Relaxed structures from a DFT study of these cases:
- a regular Si-Si bond with added 2 H near the interface of Si4O5N2 on Si(001)
- a regular Si-Si bond near the interface of Si4O5N2 on Si(001)

They can include metastable forms and reference structures, such as a clean host or a free molecule. Learned potentials proposed many of the starting structures, and made any amorphous part.

A periodic cell (H8N22O54Si154), relaxed in HSE06:
238
Lattice="11.5491 0 0 0 11.5491 0 -0.5436 -0.5228 28.8671" pbc="T T T"
O 10.911 7.281 0.164
O 3.3 11.319 0.339
O 0.39 11.351 0.321
Si 10.298 11.416 0.515
Si 9.298 3.831 0.579
O 5.151 6.028 0.61
Si 4.94 11.245 0.63
Si 2.197 3.56 0.656
Si 4.572 7.536 0.675
Si 5.186 3.289 0.829
Si 9.47 7.443 1
Si 2.272 7.584 1.034
Si 1.843 11.35 1.131
Si 9.564 1.785 1.827
O 5.549 8.072 1.862
Si 5.466 5.236 2.049
Si 1.794 5.521 2.032
Si 9.553 9.575 1.967
Si 5.481 1.457 2.134
Si 1.841 1.828 2.236
Si 9.374 5.513 2.23
Si 5.529 9.664 2.298
Si 1.815 9.423 2.389
Si 7.58 1.719 3.265
Si 11.357 1.859 3.417
Si 7.388 5.602 3.422
Si 11.401 5.556 3.427
Si 7.617 9.652 3.393
Si 3.644 5.561 3.513
Si 11.336 9.454 3.521
Si 3.698 1.723 3.634
Si 3.685 9.569 3.748
Si 7.495 3.647 4.734
Si 7.497 7.609 4.703
Si 7.582 -0.066 4.82
Si 11.355 7.494 4.811
Si 11.362 11.449 4.786
Si 3.698 3.686 4.915
Si 11.378 3.704 4.86
Si 3.695 7.513 4.875
Si 3.64 11.451 5.058
Si 9.407 7.53 6.13
Si 9.475 -0.103 6.194
Si 1.745 3.685 6.235
Si 5.642 3.675 6.212
Si 9.414 3.702 6.158
Si 1.733 7.533 6.185
Si 5.639 7.555 6.18
Si 5.659 11.429 6.223
Si 1.665 -0.112 6.256
Si 5.647 5.627 7.547
Si 9.42 5.63 7.535
Si 1.708 9.474 7.531
Si 5.616 9.479 7.544
Si 9.446 9.474 7.501
Si 1.722 1.785 7.61
Si 5.625 1.774 7.589
Si 9.455 1.8 7.567
Si 1.744 5.629 7.575
Si 3.678 1.762 8.915
Si 7.536 1.776 8.934
Si 3.698 5.639 8.91
Si 7.534 5.63 8.939
Si 11.354 5.637 8.921
Si 3.649 9.497 8.862
Si 7.539 9.479 8.895
Si 11.356 9.487 8.896
Si 11.363 1.788 8.955
Si 3.657 7.601 10.249
Si -0.174 -0.157 10.297
Si 3.663 -0.164 10.268
Si 7.527 -0.158 10.277
Si -0.174 3.706 10.29
Si 3.686 3.687 10.256
Si 7.525 3.695 10.279
Si -0.174 7.592 10.267
Si 7.529 7.574 10.273
Si 5.585 -0.163 11.621
Si 9.442 -0.155 11.645
Si 1.772 3.679 11.629
Si 5.597 3.697 11.627
Si 9.444 3.654 11.621
Si 9.46 7.6 11.618
Si 5.579 7.653 11.603
Si 1.767 -0.164 11.668
Si 1.746 7.577 11.652
Si 9.495 5.621 12.857
Si 5.512 5.7 12.866
Si 5.594 1.746 12.976
Si 9.437 1.746 13.027
Si 1.757 1.768 13.031
Si 1.751 5.607 12.964
Si 9.427 9.502 13.035
Si 1.805 9.483 13.075
Si 5.633 9.533 13.073
Si 7.511 5.784 14.026
Si -0.195 5.48 14.281
Si 3.661 5.713 14.345
Si -0.186 1.71 14.392
Si 7.487 1.728 14.372
Si 3.709 1.827 14.373
Si -0.187 9.471 14.35
Si 3.749 9.519 14.488
Si 7.554 9.628 14.501
Si 7.328 3.872 15.272
Si -0.156 7.446 15.511
Si 7.525 7.545 15.576
Si 3.654 3.782 15.7
Si -0.179 -0.207 15.788
Si 3.741 -0.04 15.791
Si 11.24 3.595 15.78
Si 3.763 7.566 15.858
Si 7.618 -0.012 16.047
Si 9.055 3.863 16.743
Si 5.628 4.449 16.795
Si 9.475 7.085 16.772
Si 5.781 6.806 16.944
Si 1.686 7.158 16.898
H 1.763 1.808 16.976
Si 1.734 3.307 16.98
H 1.932 9.623 17.005
Si 1.782 11.111 17.011
H 1.756 5.693 17.17
Si 5.57 -0.03 17.302
N 9.313 5.425 17.408
Si 9.684 -0.037 17.459
O 8.29 2.756 17.76
O 5.344 10.117 18.188
O 6.04 3.947 18.335
O 1.306 7.865 18.316
N 5.644 1.346 18.43
N 9.754 7.634 18.405
O 9.485 10.229 18.434
O 10.234 1.115 18.524
O 6.305 6.974 18.494
Si 6.897 2.593 18.6
O 1.982 3.675 18.563
Si 9.714 6.012 18.947
Si 1.846 -0.07 19.353
Si 9.392 8.943 19.411
O 11.139 5.463 19.474
Si 4.426 9.941 19.541
N 3.562 -0.102 19.604
O 3.417 8.665 19.57
Si 1.813 8.379 19.746
Si 4.543 1.313 19.799
N 1.048 1.464 19.913
Si 7.154 7.066 19.877
Si 10.87 1.308 20.021
Si 1.925 3.014 20.048
N 7.807 8.671 20.007
O 7.411 2.306 20.096
N 8.496 5.928 20.124
N 1.214 9.995 20.12
N 3.481 2.501 20.595
O 1.38 7.095 20.729
O 10.38 9.032 20.746
O 7.565 -0.31 20.821
Si 0.457 5.7 20.825
O 5.418 9.71 20.792
O 10.606 -0.012 20.901
O 10.167 2.484 20.896
H 6.152 6.842 20.922
O 1.325 4.28 20.969
Si 7.017 9.738 21.067
Si 7.057 1.18 21.229
Si -0.103 10.197 21.199
N 5.379 1.155 21.34
Si 9.023 5.644 21.731
N 10.756 5.874 22.036
H 2.935 0.477 22.097
Si 3.892 1.586 22.083
O 8.651 4.148 22.212
Si 9.269 2.662 22.259
O 8.004 1.656 22.446
O 8.088 6.678 22.559
O 7.304 9.251 22.596
O 0.498 10.382 22.703
Si 7.218 7.802 23.316
O 5.631 7.421 23.372
O 3.958 2.028 23.65
O 10.176 2.423 23.566
H 1.264 4.742 23.733
Si 10.957 6.162 23.725
O 10.798 7.743 24.09
Si 0.998 10.891 24.184
H 7.077 4.371 24.348
N 0.85 5.455 24.318
O 3.226 8.08 24.35
O 2.503 -0.061 24.374
O 9.638 5.538 24.453
O 0.053 0.553 24.667
Si 4.707 7.505 24.698
Si 3.582 1.033 24.921
N 7.821 7.745 24.919
Si 10.477 1.662 24.955
N 0.881 9.479 25.138
N 7.111 4.949 25.174
Si 8.38 6.088 25.315
O 4.904 0.252 25.429
O 4.609 6.023 25.382
Si 10.908 8.75 25.36
O 9.786 9.903 25.462
O 9.2 0.909 25.607
Si 2.196 8.491 25.554
N 5.373 8.613 25.833
O 10.975 2.782 25.994
Si 1.344 5.54 25.969
Si 7.053 8.827 26.039
N 7.267 10.548 26.038
O 3.044 1.954 26.134
Si 5.74 5.142 26.175
O 1.807 7.066 26.221
Si 8.895 11.01 26.26
O 2.474 4.464 26.392
Si 5.92 -0.091 26.662
O 10.893 7.908 26.733
O 2.957 9.361 26.668
N 5.1 3.674 26.803
N 8.874 6.161 26.938
Si 3.405 3.289 27.016
N 0.001 5.248 27.012
Si 4.451 9.092 27.187
O 6.464 1.291 27.308
Si -0.404 3.613 27.359
O 6.304 6.025 27.425
Si 10.46 6.506 27.428
O 7.453 8.375 27.552
Si 6.072 2.747 27.935
Si 7.633 6.794 27.944
N 5.092 10.53 27.891
O 9.219 11.016 27.853
O 0.715 2.835 28.211
O 4.375 7.891 28.247
O 9.887 3.598 28.339
O 7.431 3.416 28.494
H 1.214 7.295 28.543
N 3.187 2.993 28.73

A periodic cell (H8N22O54Si154), relaxed in HSE06:
238
Lattice="11.5491 0 0 0 11.5491 0 -0.5436 -0.5228 28.8671" pbc="T T T"
O 10.912 7.28 0.164
O 3.3 11.32 0.34
O 0.391 11.353 0.324
Si 10.299 11.415 0.52
Si 9.299 3.829 0.577
O 5.151 6.03 0.613
Si 4.94 11.245 0.632
Si 2.198 3.562 0.663
Si 4.573 7.537 0.678
Si 5.185 3.289 0.833
Si 9.471 7.444 1.002
Si 2.274 7.587 1.038
Si 1.844 11.352 1.134
Si 9.564 1.786 1.829
O 5.551 8.074 1.864
Si 1.795 5.524 2.036
Si 9.555 9.574 1.97
Si 5.481 1.457 2.137
Si 5.466 5.238 2.051
Si 1.842 1.83 2.241
Si 9.377 5.513 2.229
Si 5.53 9.665 2.301
Si 1.816 9.426 2.393
Si 7.581 1.721 3.267
Si 11.357 1.862 3.42
Si 7.39 5.604 3.422
Si 11.402 5.559 3.43
Si 7.617 9.654 3.395
Si 3.645 5.565 3.515
Si 11.337 9.457 3.525
Si 3.699 1.726 3.638
Si 3.686 9.572 3.751
Si 7.495 3.651 4.736
Si 7.498 7.611 4.705
Si 7.582 -0.063 4.822
Si 11.355 7.497 4.814
Si 11.363 11.452 4.789
Si 3.697 3.691 4.917
Si 11.379 3.708 4.862
Si 3.695 7.517 4.878
Si 3.641 11.454 5.062
Si 9.407 7.534 6.134
Si 9.476 -0.099 6.195
Si 1.745 3.69 6.237
Si 5.641 3.681 6.212
Si 9.415 3.708 6.159
Si 1.733 7.538 6.188
Si 5.639 7.56 6.182
Si 5.66 11.434 6.227
Si 1.665 -0.107 6.259
Si 5.646 5.633 7.55
Si 9.42 5.634 7.538
Si 1.708 9.479 7.534
Si 5.617 9.484 7.548
Si 9.445 9.48 7.504
Si 1.722 1.791 7.612
Si 5.624 1.783 7.59
Si 9.456 1.806 7.566
Si 1.744 5.634 7.578
Si 3.678 1.767 8.917
Si 7.537 1.79 8.931
Si 3.697 5.643 8.914
Si 7.533 5.64 8.941
Si 11.354 5.641 8.924
Si 3.649 9.502 8.865
Si 7.539 9.489 8.899
Si 11.356 9.492 8.899
Si 11.363 1.793 8.956
Si -0.176 -0.151 10.299
Si 3.66 -0.157 10.27
Si 7.52 -0.14 10.272
Si -0.174 3.709 10.294
Si 3.686 3.69 10.259
Si 7.527 3.705 10.28
Si -0.174 7.596 10.27
Si 3.658 7.605 10.251
Si 7.532 7.583 10.276
Si 5.581 -0.14 11.623
Si 9.433 -0.129 11.636
Si 1.772 3.673 11.634
Si 5.599 3.704 11.627
Si 9.444 3.675 11.624
Si 9.463 7.614 11.625
Si 5.583 7.665 11.603
Si 1.764 -0.16 11.671
Si 1.746 7.574 11.654
Si 9.512 5.638 12.872
Si 5.528 5.708 12.857
Si 1.747 1.763 13.044
Si 5.578 1.763 12.992
Si 9.425 1.768 13.024
Si 1.762 5.602 12.964
Si 9.412 9.533 13.023
Si 1.8 9.481 13.072
Si 5.636 9.553 13.066
Si 7.52 5.783 14.031
Si -0.173 5.457 14.298
Si 3.681 5.675 14.33
Si -0.206 9.471 14.331
Si -0.207 1.7 14.392
Si 7.48 1.731 14.376
Si 3.692 1.8 14.401
Si 3.754 9.491 14.476
Si 7.551 9.636 14.504
Si 7.331 3.871 15.277
Si -0.172 7.446 15.492
Si 7.528 7.548 15.576
Si 3.64 3.767 15.717
Si -0.2 -0.213 15.784
Si 3.728 -0.089 15.803
Si -0.295 3.561 15.804
Si 3.794 7.519 15.825
Si 7.611 -0.01 16.055
H 1.745 9.474 16.64
Si 9.06 3.861 16.747
Si 5.625 4.442 16.792
Si 9.476 7.09 16.777
Si 1.692 7.978 16.765
Si 5.795 6.795 16.949
Si 1.733 0.182 17.011
H 1.717 1.686 17.021
Si 1.699 4.071 17.029
H 1.592 5.552 17.159
Si 5.562 -0.037 17.31
N 9.316 5.428 17.408
Si 9.678 -0.037 17.473
O 8.291 2.757 17.767
O 5.346 10.11 18.201
O 6.034 3.941 18.334
O 1.358 7.744 18.343
N 5.639 1.339 18.434
N 9.763 7.633 18.409
O 9.481 10.225 18.442
O 10.241 1.105 18.542
O 2.005 3.549 18.549
O 6.308 6.97 18.499
Si 6.893 2.589 18.602
Si 9.718 6.009 18.948
Si 1.84 -0.073 19.368
Si 9.391 8.937 19.417
O 11.139 5.451 19.477
N 3.556 -0.113 19.611
O 3.418 8.662 19.581
Si 4.427 9.936 19.553
Si 4.537 1.306 19.805
Si 1.818 8.352 19.758
Si 7.155 7.06 19.883
N 1.037 1.44 19.986
N 7.806 8.665 20.013
Si 10.861 1.292 20.05
O 7.404 2.3 20.1
Si 1.919 2.983 20.059
N 8.499 5.925 20.124
N 1.2 9.977 20.086
N 3.477 2.487 20.608
O 7.566 -0.314 20.824
Si 0.453 5.689 20.831
O 1.371 7.09 20.757
O 10.382 9.011 20.751
O 5.419 9.703 20.805
O 10.585 -0.037 20.914
O 10.149 2.469 20.913
H 6.152 6.832 20.927
O 1.325 4.272 20.956
Si 7.019 9.734 21.073
Si 7.052 1.173 21.233
Si -0.103 10.18 21.193
N 5.376 1.141 21.345
Si 9.019 5.638 21.733
N 10.752 5.859 22.041
H 2.941 0.457 22.11
Si 3.891 1.571 22.091
O 8.636 4.145 22.216
Si 9.252 2.659 22.273
O 7.988 1.652 22.457
O 8.089 6.676 22.561
O 7.308 9.249 22.603
O 0.525 10.364 22.686
Si 7.219 7.799 23.32
O 5.632 7.419 23.375
O 10.159 2.43 23.58
O 3.956 2.022 23.655
H 1.262 4.738 23.736
Si 10.953 6.156 23.728
O 10.793 7.738 24.088
Si 1 10.882 24.174
N 0.849 5.451 24.32
O 2.501 -0.065 24.383
H 7.076 4.367 24.351
O 3.226 8.077 24.35
O 9.636 5.532 24.459
O 0.043 0.541 24.638
Si 4.707 7.503 24.7
Si 3.58 1.029 24.927
N 7.821 7.741 24.923
Si 10.478 1.655 24.956
N 0.878 9.473 25.134
N 7.11 4.945 25.178
Si 8.379 6.084 25.32
O 4.904 0.248 25.433
O 4.609 6.02 25.384
Si 10.906 8.745 25.359
O 9.785 9.898 25.465
O 9.205 0.905 25.618
Si 2.195 8.487 25.553
N 5.372 8.611 25.835
O 10.995 2.766 25.995
Si 1.343 5.537 25.971
Si 7.052 8.824 26.042
N 7.267 10.545 26.041
O 3.043 1.95 26.141
Si 5.738 5.139 26.178
O 1.807 7.062 26.222
Si 8.896 11.005 26.266
O 2.474 4.461 26.395
Si 5.921 -0.093 26.666
O 10.893 7.901 26.731
O 2.954 9.359 26.668
N 5.098 3.671 26.806
N 8.872 6.158 26.942
Si 3.404 3.287 27.02
N -0.001 5.243 27.012
Si 4.449 9.091 27.188
O 6.465 1.29 27.312
Si -0.402 3.605 27.359
O 6.302 6.023 27.428
Si 10.46 6.501 27.43
O 7.452 8.373 27.554
Si 6.07 2.745 27.939
Si 7.632 6.792 27.947
N 5.091 10.529 27.893
O 9.218 11.008 27.858
O 0.713 2.834 28.222
O 4.374 7.891 28.248
O 9.88 3.588 28.326
O 7.426 3.417 28.5
H 1.219 7.297 28.546
N 3.186 2.994 28.734

A periodic cell (H8N22O54Si154, charge +1, net moment 1 μB), relaxed in HSE06:
238
Lattice="11.5491 0 0 0 11.5491 0 -0.5436 -0.5228 28.8671" pbc="T T T"
O 10.914 7.289 0.166
O 3.304 11.322 0.337
O 0.394 11.354 0.319
Si 10.303 11.422 0.514
Si 9.301 3.839 0.587
O 5.16 6.033 0.611
Si 4.943 11.249 0.633
Si 2.201 3.563 0.654
Si 4.578 7.539 0.676
Si 5.194 3.295 0.832
Si 9.472 7.448 1.002
Si 2.276 7.588 1.034
Si 1.847 11.353 1.129
Si 9.565 1.789 1.828
O 5.551 8.076 1.865
Si 1.794 5.524 2.03
Si 9.553 9.581 1.966
Si 5.483 1.462 2.136
Si 5.469 5.242 2.051
Si 1.842 1.832 2.233
Si 9.373 5.52 2.236
Si 5.53 9.667 2.302
Si 1.817 9.426 2.389
Si 7.582 1.722 3.266
Si 11.359 1.863 3.417
Si 7.388 5.609 3.428
Si 11.402 5.561 3.428
Si 7.617 9.657 3.394
Si 3.644 5.564 3.512
Si 11.336 9.458 3.521
Si 3.698 1.728 3.633
Si 3.685 9.572 3.75
Si 7.495 3.65 4.736
Si 7.496 7.615 4.707
Si 7.581 -0.061 4.822
Si 11.354 7.498 4.812
Si 11.362 11.453 4.787
Si 3.697 3.69 4.915
Si 11.378 3.708 4.86
Si 3.694 7.516 4.876
Si 3.639 11.456 5.058
Si 9.406 7.533 6.132
Si 9.475 -0.1 6.195
Si 1.745 3.688 6.235
Si 5.64 3.677 6.212
Si 9.414 3.705 6.158
Si 1.732 7.536 6.186
Si 5.636 7.558 6.182
Si 5.657 11.432 6.224
Si 1.664 -0.108 6.257
Si 5.644 5.629 7.547
Si 9.417 5.632 7.535
Si 1.706 9.478 7.531
Si 5.612 9.483 7.545
Si 9.443 9.477 7.501
Si 1.72 1.79 7.613
Si 5.621 1.778 7.59
Si 9.452 1.804 7.568
Si 1.743 5.632 7.575
Si 3.677 1.765 8.919
Si 7.532 1.779 8.935
Si 3.695 5.639 8.912
Si 7.531 5.63 8.939
Si 11.351 5.638 8.919
Si 3.645 9.501 8.864
Si 7.536 9.482 8.895
Si 11.354 9.49 8.895
Si 11.36 1.791 8.956
Si 3.655 7.602 10.248
Si -0.178 -0.155 10.296
Si 3.657 -0.161 10.271
Si 7.523 -0.155 10.276
Si -0.178 3.709 10.291
Si 3.684 3.69 10.261
Si 7.517 3.696 10.283
Si -0.177 7.593 10.263
Si 7.524 7.575 10.271
Si 5.582 -0.157 11.621
Si 9.438 -0.151 11.643
Si 1.767 3.674 11.632
Si 5.592 3.701 11.64
Si 9.439 3.654 11.62
Si 1.741 7.575 11.648
Si 9.456 7.602 11.613
Si 5.576 7.655 11.602
Si 1.759 -0.161 11.669
Si 9.486 5.623 12.852
Si 5.504 5.71 12.877
Si 5.583 1.745 12.985
Si 9.433 1.747 13.028
Si 1.747 1.766 13.04
Si 1.75 5.605 12.96
Si 9.422 9.503 13.029
Si 1.8 9.48 13.068
Si 5.63 9.537 13.069
Si 7.51 5.792 14.034
Si -0.202 5.453 14.269
Si -0.191 9.467 14.343
Si -0.197 1.696 14.402
Si 7.485 1.734 14.371
Si 3.696 1.811 14.385
Si 3.648 5.712 14.358
Si 3.742 9.519 14.479
Si 7.553 9.647 14.495
Si 7.313 3.877 15.273
Si -0.145 7.428 15.482
Si 7.486 7.571 15.582
Si 3.643 3.773 15.707
Si -0.169 -0.234 15.805
Si 3.729 -0.07 15.808
Si 11.233 3.586 15.791
Si 3.756 7.584 15.859
Si 7.62 -0.002 16.047
Si 9.04 3.86 16.737
Si 9.458 7.053 16.696
Si 5.614 4.441 16.803
Si 1.685 7.217 16.904
H 1.747 1.775 16.977
Si 1.728 3.296 16.989
Si 5.757 6.797 16.954
Si 1.776 11.175 17.035
Si 5.573 -0.027 17.298
H 1.76 5.794 17.341
N 9.287 5.449 17.418
Si 9.687 -0.038 17.461
O 8.296 2.769 17.773
O 5.366 10.115 18.181
O 6.042 3.951 18.343
H 10.952 7.852 18.323
O 1.206 8.064 18.255
N 5.645 1.347 18.426
N 9.941 7.657 18.434
O 9.502 10.209 18.438
O 10.232 1.105 18.535
O 6.301 6.96 18.501
Si 6.895 2.593 18.602
O 1.982 3.664 18.57
Si 9.733 5.95 18.957
Si 1.852 -0.064 19.366
O 11.163 5.436 19.459
O 3.401 8.667 19.509
Si 9.376 8.994 19.48
Si 4.423 9.938 19.512
N 3.569 -0.105 19.595
Si 1.801 8.429 19.727
Si 4.55 1.31 19.801
N 1.051 1.464 19.933
Si 7.13 7.038 19.888
Si 10.872 1.316 20.029
N 7.801 8.646 19.986
O 7.416 2.3 20.093
Si 1.938 3.008 20.059
N 8.519 5.953 20.112
N 1.216 10.02 20.16
N 3.492 2.495 20.599
O 1.373 7.099 20.641
O 7.559 -0.326 20.791
Si 0.476 5.694 20.825
O 10.384 9.053 20.777
O 5.406 9.671 20.767
O 10.592 -0.001 20.911
O 10.175 2.501 20.891
H 6.141 6.808 20.937
O 1.344 4.286 20.973
Si 6.998 9.73 21.053
Si 7.065 1.17 21.222
Si -0.096 10.231 21.242
N 5.388 1.139 21.338
Si 9.04 5.659 21.743
N 10.774 5.893 22.025
H 2.949 0.467 22.098
Si 3.905 1.577 22.091
O 8.656 4.156 22.186
Si 9.275 2.668 22.258
O 8.021 1.645 22.43
O 8.086 6.701 22.525
O 7.305 9.249 22.572
O 0.493 10.415 22.734
Si 7.218 7.808 23.318
O 5.633 7.43 23.367
O 3.975 2.029 23.649
O 10.178 2.437 23.565
Si 10.972 6.177 23.729
H 1.2 4.674 23.776
O 10.824 7.755 24.09
Si 1.005 10.918 24.22
H 7.084 4.37 24.348
N 0.859 5.458 24.316
O 3.233 8.092 24.347
O 2.513 -0.044 24.381
O 9.63 5.555 24.415
O 0.064 0.584 24.689
Si 4.711 7.511 24.7
Si 3.596 1.044 24.932
N 7.833 7.753 24.91
Si 10.473 1.682 24.966
N 7.116 4.958 25.166
N 0.889 9.496 25.153
Si 8.387 6.093 25.314
O 4.915 0.258 25.434
O 4.616 6.026 25.375
Si 10.918 8.764 25.368
O 9.794 9.916 25.453
O 9.197 0.919 25.6
Si 2.207 8.503 25.556
N 5.383 8.615 25.832
O 10.955 2.812 25.996
Si 1.352 5.549 25.973
Si 7.062 8.833 26.038
N 7.273 10.553 26.035
O 3.051 1.969 26.134
Si 5.745 5.146 26.172
O 1.807 7.077 26.21
Si 8.9 11.018 26.26
O 2.484 4.475 26.392
Si 5.93 -0.086 26.67
O 10.896 7.919 26.735
O 2.971 9.368 26.669
N 5.109 3.68 26.803
N 8.886 6.165 26.93
Si 3.414 3.301 27.021
N 0.01 5.26 27.016
Si 4.463 9.094 27.191
O 6.473 1.297 27.311
Si -0.4 3.627 27.37
O 6.313 6.033 27.417
Si 10.469 6.516 27.433
O 7.47 8.378 27.545
O 9.228 11.025 27.848
Si 6.081 2.754 27.939
Si 7.643 6.796 27.941
N 5.103 10.533 27.895
O 0.728 2.839 28.2
O 4.384 7.891 28.245
O 9.904 3.619 28.363
O 7.444 3.424 28.486
H 1.218 7.3 28.543
N 3.195 3.001 28.732
